Relaxed structures: amorphous SiO2/HfO2 with an oxide layer of 50% Li and 50% Ra

Each slab has the added oxide between SiO2 below and HfO2 above. Learned potentials melted, quenched and relaxed it. DFT then relaxed only its middle, for up to 12 steps.

A slab (Hf24Li4O102Ra4Si24), relaxed in r2SCAN:
158
Lattice="10.5 0 0 0 10.5 0 0 0 29" pbc="T T F"
O 7.79 6.24 5.403
O 10.41 6.859 5.393
O 4.939 6.402 5.455
O 6.233 4.165 5.628
O 9.533 4.225 5.733
O 2.525 7.428 5.778
O 0.733 9.463 5.764
O 2.498 0.951 5.943
O 10.414 1.648 6.05
O 7.831 2.153 6.025
Si 6.339 5.727 5.958
Si 9.263 5.832 5.986
Si 0.988 7.881 6.114
O 5.089 1.95 6.187
Si 1.001 0.464 6.391
Si 6.422 2.822 6.496
Si 9.294 2.764 6.459
Si 3.802 6.824 6.57
Si 3.625 1.691 6.855
O 2.949 3.075 7.341
O 4.55 7.909 7.535
O 3.467 5.588 7.603
O 6.349 5.993 7.565
O 9.305 6.053 7.61
O 0.857 7.606 7.716
O 0.977 0.293 7.997
O 1.061 4.887 7.953
O 7.126 8.416 8.04
O 3.947 0.714 8.088
O 9.174 3.035 8.083
O 6.599 3.22 8.083
Si 2.572 4.368 8.216
Si 0.24 6.236 8.346
Si 5.906 7.375 8.27
O 9.079 9.995 8.728
O 6.504 0.295 8.833
Si 7.905 3.385 9.06
Si 7.565 9.588 9.059
Si 10.46 0.21 9.257
Si 4.974 0.476 9.313
O 2.789 3.944 9.742
O 7.913 4.868 9.672
O 5.63 7.187 9.869
O 0.527 6.397 9.986
O 10.301 1.554 10.149
O 0.641 9.624 10.226
O 4.865 1.767 10.26
O 7.901 2.333 10.294
O 4.67 9.645 10.262
O 7.253 9.106 10.599
Si 5.746 8.505 10.868
Si 9.266 2.293 11.234
Si 2.716 3.884 11.346
Si 8.187 5.023 11.276
O 8.579 6.604 11.447
O 9.44 3.939 11.53
Si 1.256 6.518 11.453
O 2.419 5.434 11.739
O 1.861 8.047 11.743
Li 5.522 5.946 11.834
Si 0.77 9.294 11.771
Si 4.746 1.976 11.852
O 1.703 2.743 11.922
O 4.169 3.519 11.988
Li 3.721 9.369 12.133
O 6.912 4.764 12.181
O 5.265 8.082 12.309
O 3.543 0.964 12.362
O 9.867 8.767 12.421
O 9.178 1.553 12.618
O 1.271 0.038 12.653
O 6.049 1.655 12.676
O 0.252 6.346 12.716
Si 9.336 7.204 12.743
Si 2.071 1.456 12.924
Li 7.048 3.218 13.138
Li 8.914 10.345 13.265
O 8.661 7.099 14.139
O 1.914 1.952 14.423
Hf 6.298 1.036 14.677
O 7.711 10.111 14.651
O 7.167 2.725 14.934
O 4.375 1.015 15.013
Ra 9.883 2.99 15.224
Ra 6.44 7.482 15.476
Ra 0.244 7.334 15.984
O 10.299 10.493 16.101
Hf 3.183 2.021 16.201
O 3.61 3.904 16.477
Hf 8.382 10.383 16.642
O 6.423 0.529 16.738
O 9.254 5.028 16.855
O 8.492 8.416 17.061
O 1.472 2.004 17.333
O 8.832 1.97 17.408
Ra 6.355 3.309 17.455
O 2.284 6.635 17.508
O 1.996 9.328 17.517
O 5.533 5.94 17.623
O 5.5 8.665 17.689
O 4.058 1.363 17.905
Hf 0.629 0.161 17.95
Hf 3.679 5.38 17.981
Hf 5.402 0.001 18.581
O 9.133 10.326 18.577
Hf 9.239 5.236 18.744
O 10.398 6.906 18.729
O 7.744 6.613 19.142
Hf 2.281 8.073 19.063
Hf 9.004 8.331 19.128
Hf 1.791 2.82 19.226
Hf 5.823 7.412 19.187
O 6.846 1.21 19.311
Hf 8.712 1.786 19.404
O 3.472 3.978 19.428
O 7.929 3.808 19.468
O 0.397 4.154 19.529
O 3.889 6.759 19.502
O 0.39 1.424 19.59
O 0.51 9.19 19.629
O 3.858 9.418 19.631
O 7.097 9.088 19.671
O 2.093 2.749 21.274
O 5.591 2.748 21.274
O 9.092 2.749 21.275
O 2.09 7.999 21.275
O 5.593 7.999 21.277
O 9.092 7.999 21.277
O 2.093 0.024 21.47
O 5.595 0.023 21.47
O 9.092 0.023 21.474
O 2.096 5.274 21.467
O 5.592 5.274 21.47
O 9.093 5.272 21.474
Hf 0.344 4.16 21.758
Hf 3.843 4.16 21.759
Hf 7.341 4.16 21.759
Hf 0.343 9.409 21.762
Hf 3.843 9.411 21.759
Hf 7.342 9.41 21.764
Hf 2.094 1.496 22.857
Hf 5.593 1.495 22.857
Hf 9.093 1.495 22.859
Hf 2.094 6.744 22.857
Hf 5.592 6.745 22.859
Hf 9.094 6.745 22.86
O 0.344 2.786 23.228
O 3.843 2.788 23.23
O 7.339 2.787 23.229
O 0.343 8.035 23.232
O 3.839 8.038 23.229
O 7.342 8.037 23.235
O 0.344 0.347 23.284
O 3.844 0.348 23.284
O 7.342 0.347 23.288
O 0.346 5.595 23.283
O 3.844 5.597 23.286
O 7.341 5.598 23.284

A slab (Hf24Li4O102Ra4Si24), relaxed in r2SCAN:
158
Lattice="10.5 0 0 0 10.5 0 0 0 29" pbc="T T F"
O 7.074 5.351 5.49
O 8.519 3.264 5.561
O 4.987 6.878 5.65
O 9.658 9.838 5.682
O 0.181 1.954 5.83
O 0.359 4.674 5.842
O 5.812 2.971 5.928
O 2.232 6.563 5.92
O 10.15 7.222 5.853
O 7.643 7.976 5.931
O 3.707 4.437 5.965
Si 6.57 6.749 6.141
Si 7.146 3.866 6.159
Si 9.993 3.36 6.253
Si 3.713 6.039 6.313
Si 0.732 6.16 6.422
Si 9.18 8.419 6.357
Si 0.029 0.477 6.481
O 3.584 1.677 6.573
Si 4.358 3.107 6.662
O 1.559 10.446 6.69
Si 2.772 0.63 7.532
O 6.54 6.491 7.729
O 7.267 3.893 7.783
O 9.779 0.637 7.926
O 9.819 3.483 7.864
O 3.912 6.239 7.917
O 9.44 8.628 7.976
O 0.684 6.24 8.052
O 3.672 9.899 8.133
O 4.418 3.445 8.232
Si 8.556 4.02 8.738
Si 5.299 6.483 8.741
O 2.139 1.494 8.76
Li 1.903 4.519 8.786
Si 9.726 9.904 9.002
O 8.817 5.601 9.061
O 5.209 8.014 9.299
Si 10.296 6.129 9.468
Si 3.842 8.87 9.51
O 5.666 5.289 9.722
O 0.677 9.965 9.683
Si 4.604 4.041 9.781
O 8.483 10.269 9.928
Si 1.232 0.969 10.016
O 0.596 4.815 10.105
O 3.199 4.931 10.08
O 2.812 7.672 10.089
O 0.16 2.118 10.241
O 8.392 3.253 10.151
O 10.251 7.421 10.429
O 4.05 9.888 10.758
O 5.001 3.085 10.934
Si 3.078 6.323 11.088
Si 9.476 2.66 11.215
O 1.906 0.7 11.426
Si 8.192 10.487 11.533
Si 1.105 4.396 11.663
Li 5.678 1.594 11.762
O 6.674 0.007 11.926
O 4.394 6.429 11.923
Si 3.218 0.004 12.001
O 8.879 1.411 12.014
O 1.769 5.848 12.011
Si 9.802 7.779 12.031
O 8.983 9.203 12.133
O 2.16 3.27 12.16
O 10.162 3.79 12.189
Li 4.928 4.635 12.524
O 8.917 6.615 12.586
O 4.007 1.224 12.721
O 0.636 8.099 12.913
Ra 6.295 8.002 12.966
O 2.891 9.431 13.145
Si 3.144 2.582 13.329
O 4.238 3.59 13.823
Si 1.564 8.868 14.002
O 2.342 1.868 14.539
Li 3.835 0.146 14.71
O 0.792 10.076 14.707
O 4.89 6.313 14.94
Ra 10.162 5.987 15.034
O 2.175 7.83 15.068
O 7.757 7.303 15.216
O 7.686 4.319 15.27
O 4.898 9.3 15.381
Hf 6.604 5.934 15.845
Hf 0.988 1.158 16.028
Hf 4.029 7.766 16.088
O 10.184 2.737 16.222
Ra 4.206 3.632 16.538
Ra 7.677 9.301 16.93
Hf 8.106 3.404 17.03
O 2.311 10.436 17.225
O 2.092 2.371 17.268
O 5.621 7.147 17.326
O 10.039 7.769 17.281
O 10.169 0.131 17.354
O 6.761 1.881 17.414
O 2.081 5.064 17.433
O 9.532 5.043 17.496
O 6.619 4.758 17.576
O 2.844 7.777 17.804
Hf 0.623 3.678 18.02
Hf 1.046 8.879 17.951
O 9.165 2.746 18.633
O 4.312 2.352 18.934
O 7.824 7.531 18.91
Hf 2.666 1.143 18.964
Hf 9.547 6.481 19.004
Hf 2.473 6.199 19.055
Hf 6.334 6.159 19.09
Hf 9.745 0.986 19.187
Hf 5.92 1.215 19.186
O 0.984 2.228 19.433
O 0.867 7.513 19.426
O 7.858 0.167 19.502
O 4.367 5.484 19.486
O 4.487 10.368 19.464
O 0.794 5.005 19.609
O 0.973 10.199 19.572
O 7.959 5.119 19.684
O 6.155 1.048 21.233
O 2.65 1.051 21.234
O 9.652 1.051 21.237
O 2.649 6.302 21.235
O 6.154 6.298 21.23
O 9.655 6.299 21.231
O 2.653 3.772 21.43
O 6.153 3.771 21.424
O 9.653 3.771 21.432
O 2.652 9.024 21.432
O 6.154 9.02 21.427
O 9.652 9.022 21.427
Hf 0.903 4.888 21.719
Hf 4.403 4.886 21.715
Hf 7.903 4.886 21.713
Hf 0.901 10.138 21.719
Hf 4.403 10.136 21.716
Hf 7.903 10.138 21.717
Hf 2.653 2.3 22.819
Hf 6.152 2.3 22.816
Hf 9.652 2.3 22.823
Hf 6.153 7.548 22.816
Hf 9.652 7.549 22.817
Hf 2.651 7.55 22.82
O 0.902 1.005 23.194
O 4.402 1.004 23.188
O 7.903 1.005 23.193
O 0.903 3.448 23.246
O 4.404 3.446 23.242
O 7.899 3.448 23.244
O 0.9 6.255 23.193
O 4.404 6.253 23.189
O 7.904 6.255 23.186
O 0.9 8.698 23.244
O 4.403 8.695 23.243
O 7.901 8.697 23.244

A slab (Hf24Li4O102Ra4Si24), relaxed in r2SCAN:
158
Lattice="10.5 0 0 0 10.5 0 0 0 29" pbc="T T F"
O 1.726 0.815 5.396
O 8.563 4.352 5.449
O 8.873 7.211 5.529
O 9.904 9.843 5.517
O 4.494 1.259 5.595
O 7.326 1.817 5.72
O 9.898 2.016 5.754
O 2.766 3.223 5.777
O 5.592 3.574 6.001
Si 0.227 0.651 6.058
Si 2.967 1.622 6.088
Si 8.563 2.838 6.135
Si 8.208 5.837 6.105
O 6.58 5.995 6.058
Si 5.797 2.002 6.262
O 1.761 5.754 6.282
Si 9.53 8.482 6.344
Si 2.728 4.519 6.731
Si 5.654 4.928 6.866
O 0.451 7.987 6.898
O 4.114 5.325 6.992
Si 1.43 6.865 7.433
O 8.553 8.902 7.558
O 0.432 0.506 7.673
O 2.876 1.287 7.682
O 8.455 3.114 7.749
O 8.64 5.703 7.676
O 5.712 1.647 7.833
O 2.188 3.916 8.146
O 2.737 7.598 8.063
O 6.353 4.644 8.313
Si 7.969 4.474 8.523
Si 1.719 0.686 8.657
O 0.811 6.047 8.685
O 6.681 10.021 8.976
Si 8.082 9.222 9.055
O 2.174 9.757 9.099
Si 6.187 1.025 9.279
Si 1.251 4.612 9.316
Si 2.895 8.404 9.42
Li 3.497 2.268 9.789
O 10.298 4.031 9.751
O 7.985 7.776 9.828
O 1.681 1.651 9.924
O 9.233 10.027 9.871
O 4.4 8.643 9.955
O 7.868 4.544 10.114
O 4.855 0.747 10.206
O 7.296 1.811 10.173
O 2.014 7.912 10.701
O 1.973 4.767 10.752
Si 9.255 4.434 10.934
O 4.195 3.398 11.072
Si 4.628 9.844 11.053
Si 8.293 7.264 11.345
O 9.338 5.968 11.515
Si 9.553 9.951 11.456
Li 5.901 3.755 11.565
Li 1.678 1.424 11.847
Si 7.884 1.973 11.756
Li 1.772 6.402 11.819
O 0.645 10.058 11.759
O 9.065 3.155 11.873
Si 3.106 4.199 11.874
O 3.198 10.034 11.851
Si 1.907 9.015 11.963
O 5.915 9.531 11.985
O 6.873 7.042 12.062
O 9.105 8.502 12.059
O 8.734 0.635 12.168
O 3.483 5.553 12.609
O 6.674 2.384 12.657
O 2.347 3.199 12.992
Si 5.987 8.155 12.956
O 1.668 7.96 13.115
O 4.454 7.834 13.185
Hf 3.05 6.85 14.286
O 1.658 5.344 14.42
O 6.742 8.225 14.357
Si 1.869 3.776 14.517
O 1.476 0.19 14.627
O 0.453 3.059 14.866
O 6.583 4.787 14.914
Ra 5.506 2.371 15.03
Ra 10.103 8.574 15.024
Hf 6.473 6.534 15.621
O 2.965 3.344 15.692
O 1.971 7.637 15.722
Hf 0.693 1.336 15.844
O 4.374 6.729 15.896
O 8.453 6.855 16.09
O 9.413 0.618 16.192
Ra 8.822 4.111 16.525
O 6.923 2.063 17.362
Hf 2.922 7.161 17.409
O 1.514 1.949 17.609
O 6.722 6.021 17.572
O 2.001 5.355 17.706
O 7.576 9.257 17.662
Hf 2.998 3.366 17.858
Hf 8.333 0.605 18.004
O 10.237 8.172 18.007
O 2.481 9.026 17.962
Hf 8.372 7.417 18.072
O 4.234 1.806 18.209
O 9.392 2.457 18.474
O 9.505 5.656 18.622
O 4.625 4.217 18.692
O 4.402 7.053 18.783
Ra 4.906 9.62 19.037
Hf 5.973 2.449 19.116
O 9.954 0.081 19.159
Hf 0.96 9.152 19.239
Hf 0.759 5.563 19.323
Hf 5.82 5.774 19.332
Hf 0.482 1.851 19.385
O 7.051 0.752 19.677
O 1.69 3.702 19.661
O 6.992 4.014 19.808
O 1.691 7.274 19.789
O 7.222 7.268 19.805
O 1.913 0.392 19.873
O 0.607 2.133 21.444
O 5.857 2.133 21.45
O 0.605 5.634 21.445
O 5.855 5.635 21.45
O 0.605 9.133 21.445
O 5.853 9.134 21.451
O 3.136 2.134 21.643
O 8.384 2.135 21.647
O 3.134 5.633 21.644
O 8.382 5.637 21.648
O 3.132 9.134 21.644
O 8.382 9.135 21.647
Hf 2.022 0.384 21.928
Hf 7.271 0.385 21.936
Hf 2.023 3.882 21.928
Hf 7.272 3.885 21.934
Hf 2.021 7.383 21.928
Hf 7.269 7.385 21.937
Hf 4.607 2.133 23.034
Hf 9.86 2.134 23.032
Hf 4.605 5.633 23.034
Hf 9.858 5.634 23.031
Hf 4.604 9.133 23.035
Hf 9.858 9.134 23.032
O 0.653 0.385 23.399
O 5.902 0.383 23.407
O 0.654 3.882 23.399
O 5.902 3.883 23.404
O 0.653 7.384 23.402
O 5.901 7.384 23.409
O 3.46 0.385 23.457
O 8.713 0.385 23.46
O 3.461 3.884 23.458
O 8.714 3.886 23.459
O 3.46 7.384 23.456
O 8.713 7.386 23.46

A slab (Hf24Li4O102Ra4Si24), relaxed in r2SCAN:
158
Lattice="10.5 0 0 0 10.5 0 0 0 29" pbc="T T F"
O 9.453 1.031 5.438
O 2.692 1.472 5.45
O 0.976 9.902 5.43
O 9.105 8.671 5.636
O 3.424 9.337 5.623
O 3.265 4.152 5.672
O 4.354 6.725 5.696
O 8.498 3.562 5.819
Si 9.963 10.041 5.949
Si 2.359 10.477 6.045
O 0.69 3.065 6.068
O 5.934 4.643 6.107
Si 9.647 2.476 6.232
Si 2.338 2.895 6.2
O 8.193 6.123 6.163
Si 4.397 5.188 6.311
Si 4.208 8.184 6.443
Si 7.524 4.675 6.548
O 5.645 8.907 6.721
Si 8.807 7.499 6.769
O 10.143 7.243 7.633
O 9.979 10.101 7.571
O 2.252 0.192 7.677
O 9.347 2.107 7.796
O 2.799 2.696 7.757
O 3.351 7.867 7.796
O 7.481 0.161 7.923
O 3.961 5.355 7.879
O 7.769 8.031 7.876
Si 6.704 9.219 7.906
O 7.533 4.379 8.134
Si 9.003 0.622 8.353
Si 2.952 1.328 8.621
Si 3.072 6.487 8.631
O 1.5 6.109 8.764
O 4.458 0.77 8.885
Si 0.14 6.993 9.117
O 6.024 9.172 9.364
Si 7.957 3.838 9.609
O 0.362 8.484 9.796
O 9.384 0.214 9.906
O 7.136 2.405 9.852
Si 5.026 10.276 10.014
O 2.229 1.525 10.099
O 9.432 3.586 10.1
O 9.636 6.264 10.073
O 3.596 6.7 10.14
Li 7.944 6.85 10.409
O 3.732 9.421 10.42
O 7.156 4.923 10.615
Si 9.896 9.362 10.748
Li 9.664 1.944 10.826
Si 3.71 7.977 11.122
O 5.758 0.6 11.206
Si 6.884 1.776 11.341
O 8.617 8.597 11.459
Si 2.054 1.675 11.778
O 5.138 7.853 11.838
Ra 0.498 4.895 11.863
O 8.253 1.379 12.035
O 2.365 8.036 12.019
O 0.28 9.771 12.05
O 0.456 1.924 12.16
O 6.202 2.999 12.246
Si 6.869 4.507 12.17
O 2.866 2.887 12.411
O 2.547 0.249 12.482
O 5.826 5.523 12.802
Si 1.734 9.364 12.752
O 8.319 4.558 12.895
Si 5.655 7.096 13.176
Si 8.539 8.444 13.166
Li 4.455 2.267 13.251
O 7.095 7.758 13.501
Hf 9.63 1.115 13.646
O 9.687 7.409 13.621
O 8.676 9.879 13.869
O 4.506 7.169 14.244
O 1.562 8.901 14.26
Si 8.69 4.266 14.511
O 8.702 2.621 14.589
O 10.172 4.877 14.716
O 0.651 0.982 14.918
O 4.541 1.991 15.11
Li 6.589 2.756 15.377
O 7.431 4.809 15.351
Hf 0.067 7.059 15.434
Ra 2.239 3.476 15.46
O 1.962 6.373 15.563
O 3.641 9.611 15.691
Hf 3.599 7.588 15.96
Hf 1.526 10.023 16.024
O 10.477 8.859 16.353
Hf 4.599 0.719 16.617
O 9.198 6.54 16.772
O 5.377 7.256 16.853
O 6.384 2.017 17.029
Hf 7.235 6.24 16.984
O 2.426 0.92 17.267
O 2.284 8.327 17.416
O 6.044 9.924 17.361
O 3.754 4.396 17.539
O 7.039 4.692 18.057
Hf 5.498 3.445 18.306
O 8.938 0.897 18.418
O 4.527 1.545 18.523
Hf 7.076 0.887 18.672
O 7.273 7.301 18.705
Hf 5.633 8.453 18.733
Ra 9.471 8.765 19.04
Ra 9.36 3.528 19.242
O 4.146 6.844 19.256
O 4.013 9.624 19.273
Hf 2.765 1.107 19.359
Hf 3.07 4.905 19.383
Hf 2.599 8.185 19.381
O 6.872 2.624 19.709
O 1.789 2.939 19.679
O 1.558 6.405 19.829
O 1.511 9.979 19.837
O 4.467 3.721 19.918
O 6.782 9.773 19.856
O 2.882 1.199 21.518
O 8.133 1.198 21.519
O 2.882 4.693 21.516
O 8.132 4.695 21.52
O 2.881 8.198 21.513
O 8.13 8.196 21.518
O 0.354 1.201 21.714
O 5.604 1.194 21.707
O 0.353 4.697 21.712
O 5.604 4.691 21.712
O 0.353 8.198 21.714
O 5.603 8.192 21.71
Hf 1.472 2.949 22.002
Hf 6.722 2.943 22
Hf 1.467 6.447 21.997
Hf 6.718 6.442 22.001
Hf 1.469 9.949 22
Hf 6.72 9.944 22
Hf 4.136 1.192 23.101
Hf 9.385 1.198 23.105
Hf 4.133 4.69 23.101
Hf 9.384 4.695 23.105
Hf 4.131 8.192 23.099
Hf 9.381 8.196 23.104
O 0.033 2.949 23.53
O 2.841 2.947 23.477
O 5.283 2.939 23.526
O 8.09 2.946 23.477
O 0.029 6.445 23.526
O 2.837 6.448 23.469
O 5.278 6.441 23.525
O 8.087 6.449 23.476
O 0.03 9.948 23.525
O 2.838 9.944 23.473
O 5.28 9.943 23.523
O 8.088 9.946 23.476

A slab (Hf24Li4O102Ra4Si24), relaxed in r2SCAN:
158
Lattice="10.5 0 0 0 10.5 0 0 0 29" pbc="T T F"
O 9.097 1.572 5.44
O 8.231 4.339 5.529
O 7.171 6.848 5.53
O 8.261 9.441 5.586
O 0.413 10.182 5.83
Si 9.341 0.075 6.091
Si 8.939 3.014 6.232
O 5.529 4.785 6.201
Si 7.1 5.345 6.211
Si 7.196 8.347 6.218
O 5.653 8.899 6.236
O 3.192 10.084 6.181
O 5.599 0.946 6.415
O 10.487 3.394 6.743
O 2.897 3.779 6.654
Si 4.717 10.113 6.801
Si 1.708 10.411 6.813
O 1.726 1.472 7.252
O 7.702 2.66 7.256
Si 1.526 3.075 7.317
Si 4.393 4.19 7.259
Si 6.295 1.896 7.553
O 9.164 0.213 7.709
O 7.702 8.119 7.748
O 7.541 5.536 7.77
O 5.116 2.912 7.955
O 1.435 9.415 8.07
O 4.487 10.1 8.41
O 4.138 5.215 8.492
O 6.744 0.899 8.744
Si 7.386 6.855 8.714
O 1.603 3.578 8.85
Si 8.28 0.438 9.03
O 5.848 6.997 9.213
O 0.737 7.204 9.453
Si 1.415 8.703 9.477
Si 4.892 5.804 9.797
O 8.514 6.581 9.778
Si 3.888 10.109 9.919
O 2.885 0.916 10.011
O 8.293 9.543 10.017
O 2.896 8.797 10.067
O 8.83 1.472 10.243
Si 1.173 3.967 10.348
Si 10.022 6.541 10.338
O 0.379 9.643 10.27
O 5.624 4.644 10.624
O 10.392 4.977 10.552
O 4.047 6.664 10.883
O 2.382 4.781 10.996
Si 9.543 9.225 11.026
O 1.063 2.537 11.086
O 4.976 10.203 11.052
Si 2.27 1.484 11.397
O 7.726 3.519 11.411
O 9.72 7.661 11.521
Li 5.238 1.512 11.605
Si 8.386 2.087 11.748
Si 3.011 5.947 11.9
Si 6.457 4.345 12.039
O 1.701 0.223 12.252
O 3.424 2.168 12.265
O 1.924 7.022 12.442
Ra 6.301 8.348 12.394
O 9.56 10.069 12.405
O 7.256 1.196 12.528
O 6.91 5.671 12.788
O 9.57 2.474 12.857
O 5.611 3.259 12.957
O 3.754 5.297 13.131
Si 0.497 10.232 13.164
Hf 3.514 3.46 13.869
O 0.822 8.836 13.905
Si 1.677 7.443 14.001
O 1.485 3.123 14.105
Si 0.023 2.414 14.191
O 0.309 0.789 14.36
Hf 6.364 1.627 14.369
O 5.585 10.208 14.611
O 7.69 8.137 14.705
O 0.882 6.333 14.886
O 2.992 7.68 14.912
O 4.538 2.318 15.146
Ra 8.405 5.598 15.08
Li 4.146 9.094 15.347
O 7.081 3.268 15.352
O 7.844 0.642 15.589
O 9.842 2.86 15.584
O 3.606 4.713 15.714
Hf 6.919 9.317 15.943
Hf 2.328 6.182 16.426
Ra 10.357 9.685 16.454
Li 1.144 2.993 16.644
Hf 5.126 3.679 16.753
O 5.26 8.443 16.789
Hf 8.17 2.285 16.919
O 6.208 2.042 17.373
O 1.336 7.766 17.357
O 1.319 4.797 17.5
O 6.263 5.12 17.452
O 1.527 1.236 17.602
O 8.103 8.7 17.554
O 8.71 3.864 18.05
O 9.27 1.076 18.148
O 3.803 3.582 18.301
O 3.391 6.432 18.398
Li 10.128 5.166 18.596
Hf 4.965 7.857 18.619
Ra 4.417 1.067 19.024
O 3.505 9.059 19.037
Hf 0.435 1.233 19.125
Hf 2.385 4.606 19.23
Hf 7.289 4.696 19.175
O 8.786 6.285 19.222
Hf 1.83 8.068 19.224
Hf 7.932 7.999 19.394
O 6.208 9.264 19.542
O 6.305 6.617 19.703
O 0.76 9.766 19.703
O 1.089 3.059 19.771
O 1.156 6.26 19.836
O 6.312 3.135 19.866
O 2.385 1.141 21.433
O 7.637 1.148 21.44
O 2.387 4.644 21.434
O 7.637 4.638 21.44
O 2.387 8.142 21.438
O 7.636 8.143 21.439
O 5.109 1.144 21.629
O 10.358 1.142 21.629
O 5.109 4.642 21.633
O 10.36 4.644 21.631
O 5.11 8.142 21.634
O 10.358 8.143 21.632
Hf 0.974 2.893 21.915
Hf 6.227 2.893 21.925
Hf 0.975 6.394 21.921
Hf 6.224 6.392 21.923
Hf 0.974 9.893 21.919
Hf 6.224 9.894 21.92
Hf 3.638 1.141 23.019
Hf 8.89 1.142 23.023
Hf 3.637 4.64 23.021
Hf 8.89 4.641 23.024
Hf 3.639 8.141 23.022
Hf 8.889 8.142 23.023
O 2.344 2.893 23.388
O 4.785 2.89 23.447
O 7.595 2.896 23.403
O 10.038 2.891 23.444
O 2.344 6.393 23.396
O 4.785 6.391 23.447
O 7.595 6.394 23.396
O 10.036 6.392 23.447
O 2.344 9.897 23.394
O 4.785 9.892 23.444
O 7.594 9.896 23.394
O 10.036 9.893 23.447

A slab (Hf24Li4O102Ra4Si24), relaxed in r2SCAN:
158
Lattice="10.5 0 0 0 10.5 0 0 0 29" pbc="T T F"
O 8.393 4.509 5.231
O 8.244 7.063 5.221
O 7.973 9.884 5.305
O 0.347 5.81 5.442
O 7.394 2.097 5.573
O 5.726 4.216 5.706
O 3.001 4.612 5.735
Si 9.213 5.822 5.757
O 9.852 1.128 5.909
Si 7.237 3.66 6.009
Si 8.248 0.815 6.081
Si 8.273 8.459 6.062
O 0.649 3.451 6.152
Si 1.443 4.853 6.245
O 4.195 2.248 6.342
Si 4.308 3.884 6.429
O 9.821 8.393 6.499
Si 0.405 1.994 6.789
O 1.873 1.411 7.04
O 1.326 9.439 7.309
Si 3.43 1.327 7.43
O 9.158 5.789 7.384
O 7.431 8.527 7.478
O 3.8 10.243 7.534
O 7.784 0.582 7.635
O 7.485 3.846 7.622
O 1.698 5.361 7.776
Si 0.031 8.687 7.902
O 4.382 4.26 8.033
O 3.086 7.684 8.096
O 10.147 2.132 8.185
Si 2.68 9.255 8.157
Si 8.338 4.94 8.48
Si 7.905 9.722 8.516
Si 1.965 6.646 8.715
O 0.535 7.417 8.772
O 9.495 9.501 8.846
O 3.798 1.893 8.902
Si 4.396 3.301 9.379
O 9.596 4.328 9.351
O 7.553 5.773 9.634
Si 9.89 2.756 9.656
O 6.907 9.553 9.7
O 2.313 9.757 9.66
O 5.917 3.097 9.845
Li 6.574 7.659 9.791
O 8.491 2.23 10.307
O 2.308 6.414 10.271
Li 5.632 10.444 10.55
O 0.734 2.764 10.58
O 3.331 3.576 10.577
Li 0.277 5.398 10.851
Si 7.053 2.712 10.962
O 4.634 7.505 11.159
Si 1.887 10.052 11.217
Si 7.882 5.616 11.338
Si 2.186 2.665 11.384
O 2.54 1.058 11.522
Si 3.081 7.195 11.54
O 0.331 10.142 11.586
O 6.384 1.443 11.736
O 7.271 4.126 11.733
O 9.361 5.777 11.815
O 6.977 6.888 11.796
O 2.465 8.671 11.932
O 6.126 9.384 12.151
Si 5.757 7.799 12.396
O 8.463 0.333 12.639
O 2.938 6.051 12.632
Si 6.853 0.223 12.817
O 2.081 3.508 12.759
Si 9.973 10.275 13.025
Si 2.658 4.796 13.648
O 5.253 7.402 13.815
O 0.208 0.979 13.864
O 9.783 8.965 13.863
O 6.295 0.355 14.269
Li 5.647 5.655 14.549
O 3.906 4.436 14.605
O 1.538 5.336 14.662
O 3.461 1.206 14.895
Ra 9.642 6.646 14.897
Hf 1.517 1.138 15.403
O 7.325 5.521 15.351
Ra 8.28 0.844 15.842
Ra 4.389 9.28 15.767
O 6.38 2.856 16.035
Hf 4.419 2.509 16.135
O 1.65 9.87 16.124
O 2.13 2.913 16.355
Hf 2.435 4.956 16.531
Hf 7.311 4.401 16.918
O 0.122 1.206 17.017
O 0.419 4.956 17.094
O 4.272 4.306 17.233
O 8.877 3.3 17.423
O 4.656 1.209 17.567
O 2.553 6.731 17.58
O 7.66 9.509 17.785
O 10.463 8.055 17.905
Hf 0.493 2.943 18.137
O 7.951 6.433 18.145
O 3.231 9.476 18.07
Hf 1.079 10.058 18.179
Hf 0.761 6.27 18.603
O 1.923 1.395 18.695
O 2.117 4.363 18.746
O 6.436 4.296 18.804
Hf 8.674 8.294 18.828
Ra 7.532 1.527 19.246
Hf 3.691 0.714 19.345
Hf 4.092 4.477 19.305
O 9.767 10.09 19.47
Hf 3.284 8.093 19.569
O 4.571 6.37 19.795
O 4.633 2.601 19.854
O 10.316 2.712 19.904
Hf 7.698 5.389 19.896
O 9.724 5.96 19.912
O 1.892 9.609 19.996
O 4.791 9.672 20.149
O 1.655 6.893 20.252
O 6.96 6.938 20.903
O 9.072 8.185 21.046
O 8.495 4.023 21.25
O 3.519 4.491 21.443
Hf 9.944 10.021 21.517
O 3.537 1.111 21.603
O 6.15 1.109 21.552
O 8.857 1.214 21.58
O 6.048 4.556 21.561
O 3.587 7.961 21.567
O 0.765 4.584 21.786
Hf 0.096 6.58 21.768
Hf 5.027 2.838 21.938
Hf 10.195 2.782 22.045
Hf 5.133 6.371 21.968
O 0.837 0.925 22.11
O 0.859 8.528 22.316
Hf 4.934 10.05 22.281
Hf 7.708 7.792 22.64
O 5.732 8.319 22.77
Hf 7.619 4.484 22.964
O 9.012 6.217 22.976
Hf 7.487 1.171 23.117
Hf 2.313 4.587 23.088
O 8.447 9.692 23.079
Hf 2.413 1.307 23.249
Hf 2.553 7.933 23.225
O 6.381 2.923 23.447
O 3.66 2.908 23.479
O 3.738 6.199 23.488
O 6.582 6.158 23.466
O 1.284 6.342 23.529
O 8.856 2.841 23.598
O 1.182 2.917 23.651
O 3.114 9.888 23.674
O 5.871 0.228 23.856
